Relaxed surfaces of PrNaTe2 (I41/amd)

Miller indices refer to the conventional cell with roughly a = 6.4 Å, c = 13.0 Å. A slab's termination, or an adsorbate's site, needn't be the most stable one. Unless it was free, the lattice is the bulk crystal's, which may come from another functional.

A (100) slab (8 Na, 8 Pr and 16 Te atoms), relaxed in r2SCAN+rVV10:
32
Lattice="6.3837 0 0 0 13.0028 0 0 0 25.1356" pbc="T T F"
Te 3.192 0.112 7.564
Te 0 3.139 7.564
Te 3.192 6.371 7.717
Te 0 9.883 7.717
Na 0 6.542 7.806
Na 3.192 9.711 7.806
Pr 3.192 3.269 7.98
Pr 0 12.984 7.98
Pr 3.192 6.529 10.84
Pr 0 9.725 10.84
Na 0 3.272 10.885
Na 3.192 12.981 10.885
Te 3.192 3.319 11.02
Te 0 6.569 11.024
Te 3.192 9.685 11.024
Te 0 12.935 11.02
Te 3.192 0.068 14.112
Te 0 3.183 14.112
Te 3.192 6.433 14.115
Te 0 9.82 14.115
Pr 0 0.027 14.296
Pr 3.192 3.224 14.296
Na 0 6.48 14.251
Na 3.192 9.774 14.251
Pr 3.192 6.483 17.156
Pr 0 9.771 17.156
Na 3.192 0.041 17.329
Na 0 3.21 17.329
Te 3.192 3.381 17.419
Te 0 12.872 17.419
Te 0 6.613 17.572
Te 3.192 9.641 17.572

A (101) slab (6 Na, 6 Pr and 12 Te atoms), relaxed in r2SCAN+rVV10:
24
Lattice="6.3837 0 0 -3.1919 7.2427 0 0 0 31.3186" pbc="T T F"
Te 3.192 1.73 7.79
Na 0 1.748 7.918
Te 0 4.603 9.113
Pr 3.192 4.324 9.432
Pr 3.192 0.162 10.497
Te 0 0.05 10.583
Na 0 3.075 12.031
Te 3.192 2.954 12.129
Te 0 6.042 13.496
Na 3.192 5.978 13.526
Te 0 1.699 14.947
Pr 3.192 1.574 15.025
Pr 0 4.576 16.293
Te 3.192 4.451 16.371
Te 3.192 0.108 17.822
Na 0 0.172 17.792
Te 0 3.196 19.19
Na 3.192 3.075 19.287
Te 3.192 6.1 20.736
Pr 0 5.988 20.821
Pr 0 1.826 21.887
Te 3.192 1.547 22.205
Na 3.192 4.402 23.401
Te 0 4.42 23.528

A (001) slab (4 Na, 4 Pr and 8 Te atoms), relaxed in r2SCAN+rVV10:
16
Lattice="6.3837 0 0 0 6.3837 0 0 0 25.4594" pbc="T T F"
Te 0 0 7.55
Na 3.192 0 7.898
Te 3.192 3.192 7.922
Pr 0 3.192 7.977
Na 0 0 10.807
Te 0 3.192 11.045
Pr 3.192 3.192 11.105
Te 3.192 0 11.198
Te 3.192 3.192 14.261
Te 0 0 14.415
Pr 3.192 0 14.355
Na 0 3.192 14.652
Pr 0 0 17.482
Te 3.192 0 17.537
Na 3.192 3.192 17.562
Te 0 3.192 17.91

A (102) slab (10 Na, 10 Pr and 20 Te atoms), relaxed in r2SCAN+rVV10:
40
Lattice="6.3837 0 0 0 18.2231 0 0 0 29.2251" pbc="T T F"
Te 0 7 7.885
Na 3.192 6.89 8.038
Te 3.192 4.44 9.905
Te 3.192 9.415 9.959
Pr 0 4.814 10.097
Te 3.192 14.025 10.095
Pr 0 9.065 10.154
Na 0 13.995 10.239
Pr 3.192 11.676 12.143
Na 3.192 6.885 12.151
Te 0 11.497 12.21
Te 0 16.285 12.319
Te 0 2.597 12.376
Na 3.192 2.668 12.421
Te 0 6.954 12.357
Pr 3.192 15.922 12.519
Te 3.192 0.192 14.467
Pr 0 0.322 14.493
Na 0 13.871 14.539
Te 3.192 9.509 14.59
Te 3.192 13.77 14.635
Pr 0 4.733 14.732
Na 0 9.407 14.686
Te 3.192 4.863 14.758
Pr 3.192 7.356 16.706
Na 3.192 2.387 16.804
Te 0 2.458 16.849
Te 0 6.993 16.906
Te 0 16.324 16.868
Te 0 11.781 17.015
Pr 3.192 11.602 17.082
Na 3.192 16.393 17.074
Na 0 9.283 18.986
Pr 0 0.241 19.128
Te 3.192 9.253 19.13
Pr 0 14.214 19.071
Te 3.192 0.615 19.32
Te 3.192 13.863 19.266
Na 3.192 16.388 21.187
Te 0 16.279 21.34

A (100) slab (12 Na, 12 Pr and 24 Te atoms), relaxed in r2SCAN+rVV10 with the first 16 atoms held:
48
Lattice="6.3837 0 0 0 13.0028 0 0 0 31.5194" pbc="T T F"
Pr 0 0 14.164
Te 3.192 0.074 14.164
Te 0 3.177 14.164
Pr 3.192 3.251 14.164
Te 3.192 6.428 14.164
Na 0 6.501 14.164
Te 0 9.826 14.164
Na 3.192 9.752 14.164
Na 3.192 0 17.356
Na 0 3.251 17.356
Te 3.192 3.324 17.356
Pr 3.192 6.501 17.356
Te 0 6.575 17.356
Te 3.192 9.678 17.356
Pr 0 9.752 17.356
Te 0 12.929 17.356
Te 3.192 0.114 7.546
Te 0 3.137 7.546
Te 3.192 6.375 7.752
Na 0 6.547 7.797
Na 3.192 9.707 7.797
Te 0 9.879 7.752
Pr 3.192 3.284 7.936
Pr 0 12.97 7.936
Na 0 3.288 10.887
Pr 3.192 6.529 10.903
Pr 0 9.724 10.903
Na 3.192 12.965 10.887
Te 3.192 3.296 10.976
Te 0 6.569 10.995
Te 3.192 9.685 10.995
Te 0 12.957 10.976
Te 3.192 0.067 20.525
Te 0 3.184 20.525
Te 3.192 6.456 20.543
Te 0 9.798 20.543
Pr 0 0.028 20.616
Pr 3.192 3.223 20.616
Na 0 6.464 20.633
Na 3.192 9.79 20.633
Pr 3.192 6.469 23.583
Pr 0 9.785 23.583
Na 3.192 0.045 23.722
Na 0 3.205 23.722
Te 3.192 3.378 23.767
Te 0 12.876 23.767
Te 0 6.615 23.973
Te 3.192 9.638 23.973
